Relaxed structures: P-3m1 Ba5Ta4O15(0001) on Fm-3m PbS(100)

3 cells of Ba5Ta4O15(0001) on 5 of PbS(100), with [11-20] along [001]; the film is strained by +2.9% and −1.0% in the plane and −0.4% along its normal. The learned potential PET-MAD placed the film on the substrate, for up to three pairs of terminations. DFT then relaxed up to 6 Å on each side of the interface, with the rest of the substrate held and the rest of the film rigid, and the same atoms of each slab alone.

The interface (30 Ba, 90 O, 40 Pb, 40 S and 24 Ta atoms), relaxed in r2SCAN+rVV10:
224
Lattice="4.2033 4.2033 0 -12.6099 8.4066 0 0 0 60.48" pbc="T T F"
S 0.006 0.008 7.812
Pb -2.097 2.104 7.766
S -4.197 4.211 7.812
S 0.006 4.211 7.812
Pb -6.301 6.307 7.766
Pb -2.097 6.307 7.766
S -8.401 8.414 7.812
S -4.197 8.414 7.812
Pb -10.504 10.511 7.766
Pb -6.301 10.511 7.766
S -2.097 2.099 10.543
S -6.3 6.302 10.543
S -2.097 6.302 10.543
S -10.503 10.505 10.543
S -6.3 10.505 10.543
Pb -4.201 4.201 10.587
Pb 0.003 4.201 10.587
Pb -8.404 8.404 10.587
Pb -4.201 8.404 10.587
Pb -8.404 12.607 10.587
S 0 0 13.696
Pb -2.102 2.102 13.696
Pb 2.102 2.102 13.696
S -4.203 4.203 13.696
S 0 4.203 13.696
Pb -6.305 6.305 13.696
Pb -2.102 6.305 13.696
S -8.407 8.407 13.696
S -4.203 8.407 13.696
Pb -6.305 10.508 13.696
Pb 0 0 16.668
S -2.102 2.102 16.668
S 2.102 2.102 16.668
Pb -4.203 4.203 16.668
Pb 0 4.203 16.668
S -6.305 6.305 16.668
S -2.102 6.305 16.668
Pb -8.407 8.407 16.668
Pb -4.203 8.407 16.668
S -6.305 10.508 16.668
S 0 0 19.64
Pb -2.102 2.102 19.64
Pb 2.102 2.102 19.64
S -4.203 4.203 19.64
S 0 4.203 19.64
Pb -6.305 6.305 19.64
Pb -2.102 6.305 19.64
S -8.407 8.407 19.64
S -4.203 8.407 19.64
Pb -6.305 10.508 19.64
Pb 0 0 22.613
S -2.102 2.102 22.613
S 2.102 2.102 22.613
Pb -4.203 4.203 22.613
Pb 0 4.203 22.613
S -6.305 6.305 22.613
S -2.102 6.305 22.613
Pb -8.407 8.407 22.613
Pb -4.203 8.407 22.613
S -6.305 10.508 22.613
Pb -2.258 2.03 25.534
Pb -6.251 6.556 25.613
S -8.319 8.483 25.559
S -4.287 4.132 25.696
S -0.164 4.079 25.707
S 4.14 4.212 25.724
Pb -2.181 6.301 25.725
Pb -10.441 10.393 25.728
Pb -6.233 10.638 25.655
S -4.036 8.671 25.809
S -2.324 1.981 28.416
Pb -0.334 3.904 28.447
Pb -4.29 4.211 28.493
Pb 3.89 4.2 28.476
S -2.183 6.058 28.514
S -6.118 6.652 28.467
S -10.33 10.449 28.511
S -5.971 10.889 28.512
Pb -3.94 9.043 28.571
Pb -7.703 8.989 29.452
Ba -10.579 8.367 31.244
Ba 0.846 5.583 31.332
Ba -4.692 6.784 31.292
O -0.676 0.515 31.626
O -1.164 3.493 31.627
O -3.924 4.127 31.579
O -6.82 4.901 31.618
O -7.805 7.565 31.599
O -5.4 9.528 31.589
O -8.245 10.45 31.553
O 1.591 2.657 31.695
O -1.983 6.187 31.747
Ta -8.088 5.93 32.447
Ta -2.368 4.565 32.497
Ta -9.454 11.534 32.492
Ba -1.456 7.85 33.644
Ba -7.092 9.176 33.637
Ba -0.083 2.198 33.655
O -2.872 2.82 33.897
O -6.31 6.47 33.898
O -4.256 8.456 33.919
O -9.856 9.831 33.917
O -7.711 12.028 33.904
O 2.041 4.275 33.963
O -0.714 5.012 33.961
O -3.584 5.672 33.967
O -9.195 7.055 33.952
Ta 0.872 5.46 34.981
Ta -4.73 6.872 34.963
Ta -10.336 8.253 34.967
O -1.69 1.725 36.18
O 0.413 3.828 36.182
Ba -2.39 4.528 36.181
O -5.191 5.229 36.182
Ba -7.995 5.929 36.181
O -0.29 6.628 36.18
O -3.091 7.33 36.18
O -5.895 8.029 36.18
O -8.696 8.731 36.18
O -11.499 9.43 36.18
O -6.593 10.834 36.182
Ba -9.396 11.533 36.181
Ta -0.053 2.19 37.399
Ta -1.454 7.794 37.399
Ta -7.059 9.195 37.399
O -0.511 0.602 38.432
O 1.545 2.645 38.422
O -1.226 3.352 38.422
O -4.059 4.046 38.422
O -6.831 4.753 38.422
O -1.912 6.207 38.432
O -7.516 7.608 38.432
O -5.46 9.65 38.422
O -8.232 10.357 38.422
Ba 0.877 5.466 38.671
Ba -4.728 6.867 38.671
Ba -10.332 8.268 38.671
Ta -2.38 4.517 39.866
Ta -7.985 5.918 39.866
Ta -9.386 11.522 39.866
O -2.844 2.943 40.727
O 2.054 4.261 40.721
O -0.791 4.963 40.717
O -3.55 5.662 40.721
O -6.395 6.364 40.717
O -9.155 7.063 40.721
O -4.245 8.548 40.727
O -9.849 9.949 40.727
O -7.796 11.969 40.717
Ba -0.051 2.191 41.245
Ba -1.452 7.796 41.245
Ba -7.056 9.197 41.245
Ba 0.872 5.461 42.849
Ba -4.732 6.862 42.849
Ba -10.337 8.263 42.849
O -0.544 0.508 43.367
O 1.614 2.685 43.375
O -1.23 3.391 43.374
O -3.99 4.086 43.375
O -6.834 4.792 43.374
O -1.945 6.112 43.367
O -7.549 7.513 43.367
O -5.392 9.691 43.375
O -8.235 10.397 43.374
Ta -2.403 4.536 44.227
Ta -8.007 5.937 44.227
Ta -9.408 11.542 44.227
Ba -0.054 2.188 45.422
Ba -1.456 7.792 45.422
Ba -7.06 9.194 45.422
O -2.868 2.849 45.663
O 2.048 4.297 45.672
O -0.722 5.008 45.669
O -3.556 5.698 45.672
O -6.326 6.409 45.669
O -9.161 7.099 45.672
O -4.269 8.454 45.663
O -9.873 9.855 45.663
O -7.727 12.013 45.669
Ta 0.875 5.462 46.694
Ta -4.729 6.863 46.694
Ta -10.333 8.264 46.694
O -1.69 1.725 47.912
O 0.413 3.828 47.914
Ba -2.39 4.528 47.913
O -5.191 5.229 47.914
Ba -7.995 5.929 47.913
O -0.29 6.628 47.912
O -3.091 7.33 47.912
O -5.895 8.029 47.912
O -8.696 8.731 47.912
O -11.499 9.43 47.912
O -6.593 10.834 47.914
Ba -9.396 11.533 47.913
Ta -0.053 2.19 49.128
Ta -1.454 7.794 49.128
Ta -7.059 9.195 49.128
O -1.227 3.358 50.142
O -6.831 4.759 50.142
O -8.233 10.364 50.142
O -0.49 0.618 50.185
O 1.512 2.63 50.189
O -4.092 4.032 50.189
O -1.892 6.222 50.185
O -7.496 7.623 50.185
O -5.493 9.636 50.189
Ba 0.897 5.454 50.482
Ba -4.707 6.856 50.482
Ba -10.312 8.257 50.482
Ta -2.353 4.498 51.636
Ta -7.957 5.899 51.636
Ta -9.358 11.504 51.636
O -2.81 2.926 52.476
O 2.093 4.256 52.46
O -0.777 4.924 52.481
O -3.511 5.657 52.46
O -6.381 6.325 52.481
O -9.115 7.058 52.46
O -4.211 8.531 52.476
O -9.816 9.932 52.476
O -7.782 11.93 52.481
Ba 0.043 2.131 52.763
Ba -1.358 7.735 52.763
Ba -6.963 9.136 52.763

The strained slab of P-3m1 Ba5Ta4O15(0001) alone (30 Ba, 90 O and 24 Ta atoms), relaxed in r2SCAN+rVV10:
144
Lattice="4.2033 4.2033 0 -12.6099 8.4066 0 0 0 34.56" pbc="T T F"
Ba 0.807 5.601 6.588
Ba -4.798 7.002 6.588
Ba -10.402 8.403 6.588
O -0.787 0.698 6.885
O 1.699 2.642 6.851
O -1.075 3.721 6.893
O -3.905 4.043 6.851
O -6.679 5.122 6.893
O -2.188 6.303 6.885
O -7.793 7.704 6.885
O -5.307 9.647 6.851
O -8.081 10.727 6.893
Ta 3.192 3.275 7.721
Ta -2.413 4.676 7.721
Ta -8.017 6.077 7.721
Ba -0.053 2.33 8.876
Ba -1.454 7.934 8.876
Ba -7.058 9.335 8.876
O -2.814 2.942 9.157
O 2.009 4.368 9.2
O -0.703 5.209 9.176
O -3.596 5.769 9.2
O -6.307 6.61 9.176
O -9.2 7.17 9.2
O -11.912 8.011 9.176
O -4.215 8.546 9.157
O -9.819 9.947 9.157
Ta 0.89 5.589 10.227
Ta -4.714 6.99 10.227
Ta -10.318 8.391 10.227
O 1.129 1.15 11.432
O -1.672 1.851 11.432
Ba 3.232 3.253 11.432
O 0.431 3.954 11.434
Ba -2.373 4.654 11.432
O -5.174 5.356 11.434
Ba -7.977 6.055 11.432
O -0.273 6.754 11.432
O -3.074 7.456 11.432
O -5.877 8.155 11.432
O -8.678 8.857 11.432
O -6.575 10.96 11.434
Ta -0.035 2.316 12.65
Ta -1.437 7.921 12.65
Ta -7.041 9.322 12.65
O -0.493 0.729 13.683
O 1.563 2.771 13.674
O -1.209 3.478 13.674
O -4.042 4.172 13.674
O -6.813 4.879 13.674
O -1.894 6.333 13.683
O -7.499 7.734 13.683
O -5.443 9.777 13.674
O -8.214 10.484 13.674
Ba 0.895 5.592 13.923
Ba -4.71 6.993 13.923
Ba -10.314 8.394 13.923
Ta 3.242 3.242 15.117
Ta -2.363 4.643 15.117
Ta -7.967 6.044 15.117
O -2.826 3.07 15.978
O 2.072 4.387 15.972
O -0.773 5.089 15.968
O -3.533 5.788 15.972
O -6.378 6.49 15.968
O -9.137 7.189 15.972
O -4.227 8.674 15.978
O -9.832 10.075 15.978
O -7.779 12.095 15.968
Ba -0.033 2.318 16.497
Ba -1.434 7.922 16.497
Ba -7.039 9.323 16.497
Ba 0.89 5.587 18.1
Ba -4.714 6.988 18.1
Ba -10.319 8.389 18.1
O -0.526 0.634 18.618
O 1.632 2.811 18.626
O -1.212 3.518 18.625
O -3.973 4.212 18.626
O -6.816 4.919 18.625
O -1.927 6.239 18.618
O -7.531 7.64 18.618
O -5.374 9.817 18.626
O -8.218 10.523 18.625
Ta 3.219 3.261 19.478
Ta -2.385 4.662 19.478
Ta -7.989 6.063 19.478
Ba -0.037 2.314 20.674
Ba -1.438 7.919 20.674
Ba -7.042 9.32 20.674
O -2.85 2.976 20.914
O 2.066 4.423 20.924
O -0.704 5.134 20.92
O -3.538 5.824 20.924
O -6.308 6.535 20.92
O -9.143 7.225 20.924
O -4.251 8.58 20.914
O -9.855 9.981 20.914
O -7.709 12.14 20.92
Ta 0.893 5.588 21.945
Ta -4.711 6.989 21.945
Ta -10.316 8.39 21.945
O 1.129 1.15 23.163
O -1.672 1.851 23.163
Ba 3.232 3.253 23.164
O 0.431 3.954 23.165
Ba -2.373 4.654 23.164
O -5.174 5.356 23.165
Ba -7.977 6.055 23.164
O -0.273 6.754 23.163
O -3.074 7.456 23.163
O -5.877 8.155 23.163
O -8.678 8.857 23.163
O -6.575 10.96 23.165
Ta -0.035 2.316 24.379
Ta -1.437 7.92 24.379
Ta -7.041 9.321 24.379
O -0.473 0.744 25.436
O 1.53 2.757 25.441
O -1.209 3.484 25.394
O -4.074 4.158 25.441
O -6.814 4.885 25.394
O -1.874 6.349 25.436
O -7.478 7.75 25.436
O -5.475 9.762 25.441
O -8.215 10.49 25.394
Ba 0.915 5.581 25.733
Ba -4.69 6.982 25.733
Ba -10.294 8.383 25.733
Ta -2.335 4.624 26.888
Ta -7.939 6.026 26.888
Ta -9.34 11.63 26.888
O -2.792 3.053 27.728
O 2.111 4.382 27.711
O -0.759 5.051 27.733
O -3.493 5.783 27.711
O -6.363 6.452 27.733
O -9.098 7.184 27.711
O -4.194 8.657 27.728
O -9.798 10.058 27.728
O -7.764 12.056 27.733
Ba 0.06 2.257 28.014
Ba -1.341 7.861 28.014
Ba -6.945 9.262 28.014
